Relaxed structures: LaNiSnSi

Films of LaNiSnSi with (001) faces were cut to different thicknesses. Each has the bulk's composition, and bare surfaces. Indices refer to the conventional cell of the ordered crystal (Cmcm). The in-plane lattice was held at the bulk's, and all atoms relaxed.

The (001) surface of LaNiSnSi (Cmcm), 4.3 Å film, relaxed in r2SCAN (VASP):
8
Lattice="9.1483 -0.001 0 -1.0121 4.1836 0 0 0 15.1599" pbc="T T F"
Sn 7.91 1.914 6.3
Si 3.903 3.158 6.542
La 2.009 0.486 6.569
Ni 5.404 1.307 6.708
Ni 2.732 2.875 8.452
Si 4.233 1.024 8.618
La 6.127 3.697 8.591
Sn 0.226 2.269 8.86

The (001) surface of LaNiSnSi (Cmcm), 4.3 Å film, relaxed in PBEsol (VASP):
8
Lattice="9.0489 0.0037 0 -0.999 4.1293 0 0 0 15.1599" pbc="T T F"
Sn 7.831 1.894 6.293
Si 3.865 3.12 6.528
La 1.997 0.483 6.593
Ni 5.359 1.296 6.719
Ni 2.691 2.837 8.441
Si 4.185 1.012 8.632
La 6.052 3.65 8.567
Sn 0.219 2.239 8.867

The (001) surface of LaNiSnSi (Cmcm), 6.5 Å film, relaxed in r2SCAN (VASP):
12
Lattice="9.1483 -0.001 0 -1.0121 4.1836 0 0 0 17.3197" pbc="T T F"
Sn 7.878 1.906 6.192
La 2.067 0.5 6.489
Si 3.863 3.149 6.644
Ni 5.321 1.287 6.745
Si 4.204 1.017 8.66
Sn 0.196 2.262 8.66
Ni 2.69 2.865 8.66
La 6.177 3.709 8.66
Ni 5.321 1.287 10.574
Si 3.863 3.149 10.676
La 2.067 0.5 10.831
Sn 7.878 1.906 11.127

The (001) surface of LaNiSnSi (Cmcm), 6.5 Å film, relaxed in PBEsol (VASP):
12
Lattice="9.0489 0.0037 0 -0.999 4.1293 0 0 0 17.3197" pbc="T T F"
Sn 7.79 1.885 6.193
La 2.038 0.493 6.514
Ni 5.286 1.279 6.747
Si 3.825 3.111 6.65
Si 4.157 1.006 8.66
Sn 0.185 2.23 8.66
Ni 2.653 2.827 8.66
La 6.105 3.662 8.66
Ni 5.286 1.279 10.573
Si 3.825 3.111 10.669
La 2.038 0.493 10.806
Sn 7.79 1.885 11.127

The (001) surface of LaNiSnSi (Cmcm), 8.6 Å film, relaxed in r2SCAN (VASP):
16
Lattice="9.1483 -0.001 0 -1.0121 4.1836 0 0 0 19.4796" pbc="T T F"
Sn 7.839 1.896 6.127
La 2.203 0.533 6.475
Si 3.863 3.149 6.635
Ni 5.353 1.295 6.764
Sn 0.255 2.276 8.515
La 6.167 3.706 8.636
Si 4.298 1.04 8.731
Ni 2.752 2.88 8.734
Ni 5.384 1.302 10.745
Si 3.839 3.143 10.749
La 1.97 0.476 10.844
Sn 7.881 1.907 10.964
Ni 2.783 2.887 12.716
Si 4.273 1.034 12.845
La 5.933 3.65 13.004
Sn 0.297 2.286 13.352

The (001) surface of LaNiSnSi (Cmcm), 8.6 Å film, relaxed in PBEsol (VASP):
16
Lattice="9.0489 0.0037 0 -0.999 4.1293 0 0 0 19.4796" pbc="T T F"
Sn 7.762 1.878 6.135
La 2.174 0.526 6.503
Si 3.829 3.112 6.647
Ni 5.315 1.286 6.78
Sn 0.247 2.245 8.526
La 6.101 3.661 8.643
Si 4.242 1.026 8.742
Ni 2.711 2.841 8.732
Ni 5.339 1.292 10.748
Si 3.808 3.107 10.737
La 1.949 0.471 10.836
Sn 7.803 1.888 10.953
Ni 2.735 2.847 12.7
Si 4.221 1.021 12.833
La 5.876 3.607 12.977
Sn 0.288 2.255 13.345
